Relaxed crystal structures

HgZn2O3 (P-62m), relaxed in r2SCAN+rVV10:
{"group": "P-62m", "cell": {"a": 5.493, "c": 3.264}, "sites": [["Hg", "1a", 0, 0, 0], ["Zn", "2d", "1/3", "2/3", 0.5], ["O", "3g", 0.318, 0, 0.5]]}

HgZn2O3 (Cmc21), relaxed in r2SCAN+rVV10:
{"group": "Cmc2_1", "cell": {"a": 10.148, "b": 5.861, "c": 5.368}, "sites": [["Hg", "4a", 0, 0.1762, 0.5], ["Zn", "8b", 0.1719, 0.3382, 0.0122], ["O", "8b", 0.187, 0.3528, 0.3773], ["O", "4a", 0, 0.2044, 0.9331]]}

HgZn2O3 (C2/c), relaxed in r2SCAN+rVV10:
{"group": "C2/c", "cell": {"a": 4.631, "b": 4.636, "c": 15.598, "beta": 101.69}, "sites": [["Hg", "4a", 0, 0, 0], ["Zn", "8f", 0.2003, 0.5798, 0.1783], ["O", "8f", 0.8956, 0.8233, 0.108], ["O", "4e", 0, 0.331, 0.25]]}

HgZn2O3 (Cc), relaxed in r2SCAN+rVV10:
{"group": "Cc", "cell": {"a": 88.853, "b": 3.285, "c": 6.474, "beta": 90.57}, "sites": [["Hg", "4a", 0.0185, 0.3004, 0.075], ["Hg", "4a", 0.0519, 0.2709, 0.3343], ["Hg", "4a", 0.0844, 0.2581, 0.6183], ["Hg", "4a", 0.1173, 0.2639, 0.8973], ["Hg", "4a", 0.1497, 0.2945, 0.1855], ["Hg", "4a", 0.1842, 0.6026, 0.1303], ["Zn", "4a", 0.2145, 0.0339, 0.9575], ["Zn", "4a", 0.2394, 0.499, 0.2114], ["Zn", "4a", 0.2643, -0.0011, 0.9649], ["Zn", "4a", 0.2892, 0.5, 0.2183], ["Zn", "4a", 0.314, 0, 0.9716], ["Zn", "4a", 0.3389, 0.5, 0.225], ["Zn", "4a", 0.3638, 0, 0.9785], ["Zn", "4a", 0.3886, 0.5, 0.2319], ["Zn", "4a", 0.4135, 0, 0.9854], ["Zn", "4a", 0.4384, 0.5007, 0.2388], ["Zn", "4a", 0.4633, 0, 0.9923], ["Zn", "4a", 0.4881, 0.4758, 0.2446], ["O", "4a", 0.0006, 0.9548, -0.0063], ["O", "4a", 0.0358, 0.6299, 0.1959], ["O", "4a", 0.0681, 0.9205, 0.4755], ["O", "4a", 0.1008, 0.6014, 0.7569], ["O", "4a", 0.1338, 0.9365, 1.04], ["O", "4a", 0.1659, 0.6721, 0.3112], ["O", "4a", 0.2025, 0.5353, 0.9493], ["O", "4a", 0.2271, -0.0011, 0.2101], ["O", "4a", 0.252, 0.4988, 0.9633], ["O", "4a", 0.2769, 0, 0.2166], ["O", "4a", 0.3018, 0.5, 0.97], ["O", "4a", 0.3266, 0, 0.2234], ["O", "4a", 0.3515, 0.5, 0.9768], ["O", "4a", 0.3764, 0, 0.2302], ["O", "4a", 0.4012, 0.5, 0.9836], ["O", "4a", 0.4261, 0.0006, 0.2371], ["O", "4a", 0.451, 0.5, 0.9906], ["O", "4a", 0.4758, -0.0199, 0.2441]]}

HgZn2O3 (Pc), relaxed in r2SCAN+rVV10:
{"group": "Pn", "cell": {"a": 3.277, "b": 53.865, "c": 5.269, "beta": 89.57}, "sites": [["Hg", "2a", 0.015, 0.3251, 0.97], ["Hg", "2a", 0.4305, 0.3529, 0.4841], ["Hg", "2a", -0.0299, 0.3891, -0.0019], ["Hg", "2a", 0.4415, 0.4178, 0.5014], ["Hg", "2a", -0.0481, 0.4532, 0.0002], ["Hg", "2a", 0.4607, 0.4824, 0.4985], ["Zn", "2a", 0.2243, 0.0083, 0.0135], ["Zn", "2a", 0.2243, 0.0427, 0.5135], ["Zn", "2a", 0.7243, 0.0592, 0.0135], ["Zn", "2a", 0.7243, 0.0936, 0.5134], ["Zn", "2a", 0.2242, 0.1101, 0.0135], ["Zn", "2a", 0.2244, 0.1446, 0.5133], ["Zn", "2a", 0.7241, 0.161, 0.0133], ["Zn", "2a", 0.7246, 0.1956, 0.5131], ["Zn", "2a", 0.2236, 0.2119, 0.0128], ["Zn", "2a", 0.2261, 0.2467, 0.5135], ["Zn", "2a", 0.7247, 0.2629, 0.0104], ["Zn", "2a", 0.6982, 0.2974, 0.5051], ["O", "2a", 0.2258, 0.0081, 0.3894], ["O", "2a", 0.2257, 0.0428, 0.8893], ["O", "2a", 0.7258, 0.0591, 0.3894], ["O", "2a", 0.7257, 0.0937, 0.8893], ["O", "2a", 0.2258, 0.11, 0.3893], ["O", "2a", 0.2255, 0.1446, 0.8891], ["O", "2a", 0.7258, 0.161, 0.3893], ["O", "2a", 0.725, 0.1955, 0.8888], ["O", "2a", 0.2261, 0.2121, 0.389], ["O", "2a", 0.2237, 0.2462, 0.8879], ["O", "2a", 0.7287, 0.2634, 0.3863], ["O", "2a", 0.6535, 0.2959, 0.8773], ["O", "2a", 0.2075, 0.3171, 0.4275], ["O", "2a", 0.3311, 0.3581, 0.006], ["O", "2a", 0.7643, 0.3851, 0.5116], ["O", "2a", 0.6216, 0.421, 0.002], ["O", "2a", 0.1191, 0.4503, 0.4983], ["O", "2a", 0.2924, 0.4853, -0.0016]]}

HgZn2O3 (P21), relaxed in r2SCAN+rVV10:
{"group": "P2_1", "cell": {"a": 3.28, "b": 5.243, "c": 54.005, "beta": 89.92}, "sites": [["Hg", "2a", 0.2043, 0.43, 0.3239], ["Hg", "2a", 0.7568, 0.9301, 0.355], ["Hg", "2a", 0.2521, 0.4337, 0.3872], ["Hg", "2a", 0.7493, 0.9355, 0.4199], ["Hg", "2a", 0.2527, 0.4354, 0.4512], ["Hg", "2a", 0.7523, 0.935, 0.4845], ["Zn", "2a", -0.0005, 0.4817, 0.0172], ["Zn", "2a", 0.4991, -0.0183, 0.0337], ["Zn", "2a", 0.4982, 0.4817, 0.068], ["Zn", "2a", -0.0023, -0.0183, 0.0847], ["Zn", "2a", -0.0032, 0.4818, 0.1189], ["Zn", "2a", 0.4962, -0.0183, 0.1356], ["Zn", "2a", 0.4958, 0.482, 0.1698], ["Zn", "2a", -0.0055, -0.0183, 0.1866], ["Zn", "2a", -0.0048, 0.4828, 0.2205], ["Zn", "2a", 0.4915, -0.0186, 0.2378], ["Zn", "2a", 0.4915, 0.4843, 0.271], ["Zn", "2a", -0.0303, -0.0336, 0.2902], ["O", "2a", -0.0005, 0.8592, 0.0174], ["O", "2a", 0.4991, 0.3592, 0.0335], ["O", "2a", 0.4981, 0.8592, 0.0683], ["O", "2a", -0.0022, 0.3591, 0.0844], ["O", "2a", -0.0034, 0.8593, 0.1192], ["O", "2a", 0.4964, 0.3592, 0.1353], ["O", "2a", 0.4949, 0.8594, 0.1701], ["O", "2a", -0.0046, 0.3592, 0.1861], ["O", "2a", -0.0079, 0.8598, 0.2211], ["O", "2a", 0.4951, 0.359, 0.2369], ["O", "2a", 0.4818, 0.8586, 0.2722], ["O", "2a", -0.0115, 0.3545, 0.2873], ["O", "2a", 0.111, 0.9015, 0.3238], ["O", "2a", 0.5786, 0.4322, 0.3546], ["O", "2a", 0.4225, 0.9385, 0.3876], ["O", "2a", 0.9144, 0.4367, 0.4191], ["O", "2a", 0.0836, 0.9352, 0.4523], ["O", "2a", 0.5858, 0.4347, 0.4833]]}

HgZn2O3 (P21), relaxed in r2SCAN+rVV10:
{"group": "P2_1", "cell": {"a": 3.253, "b": 5.356, "c": 9.157, "beta": 98.66}, "sites": [["Hg", "2a", 0.8078, 0.94, 0.4137], ["Zn", "2a", 0.2728, -0.0051, 0.0485], ["Zn", "2a", 0.3325, 0.4848, 0.2534], ["O", "2a", 0.271, 0.3636, 0.0517], ["O", "2a", 0.326, 0.8548, 0.2449], ["O", "2a", 0.8839, 0.4017, 0.3666]]}

HgZn2O3 (Pmn21), relaxed in r2SCAN+rVV10:
{"group": "Pmn2_1", "cell": {"a": 9.39, "b": 3.124, "c": 5.18}, "sites": [["Hg", "2a", 0, 0.5674, 0.44], ["Zn", "4b", 0.1842, 0.1948, -0.1003], ["O", "4b", 0.2027, 0.3074, 0.2694], ["O", "2a", 0, 0.0146, 0.7777]]}

HgZn2O3 (C2/c), relaxed in r2SCAN:
{"group": "C2/c", "cell": {"a": 4.661, "b": 4.667, "c": 15.617, "beta": 101.45}, "sites": [["Hg", "4a", 0, 0, 0], ["Zn", "8f", 0.2017, 0.5841, 0.1786], ["O", "8f", 0.8986, 0.8278, 0.1087], ["O", "4e", 0, 0.3353, 0.25]]}

HgZn2O3 (Pc), relaxed in r2SCAN+rVV10:
{"group": "Pc", "cell": {"a": 29.664, "b": 3.279, "c": 6.457, "beta": 91.66}, "sites": [["Hg", "2a", 0, 0.1821, 0], ["Hg", "2a", 0.0988, 0.2969, 0.4515], ["Hg", "2a", 0.1959, 0.2844, 0.7491], ["Hg", "2a", 0.2964, 0.3032, 0.0151], ["Zn", "2a", 0.3875, 0.0248, 0.3531], ["Zn", "2a", 0.4623, 0.5001, 0.6117], ["Zn", "2a", 0.5371, 0.0008, 0.8715], ["Zn", "2a", 0.6119, 0.5, 0.1314], ["Zn", "2a", 0.6867, 0.0001, 0.8914], ["Zn", "2a", 0.7615, 0.499, 0.1513], ["Zn", "2a", 0.8363, 0.0026, 0.4113], ["Zn", "2a", 0.9111, 0.4712, 0.672], ["O", "2a", 0.049, 0.367, 0.8062], ["O", "2a", 0.1468, 0.0515, 0.1004], ["O", "2a", 0.2447, 0.3625, 0.3913], ["O", "2a", 0.3501, 0.0447, 0.6007], ["O", "2a", 0.4244, 0.4796, 0.8566], ["O", "2a", 0.4992, 0, 0.1165], ["O", "2a", 0.574, 0.4993, 0.3764], ["O", "2a", 0.6488, 0, 0.1363], ["O", "2a", 0.7236, 0.4999, 0.3962], ["O", "2a", 0.7984, 0.0011, 0.6561], ["O", "2a", 0.8732, 0.4972, 0.916], ["O", "2a", 0.9477, 0.0293, 0.1822]]}
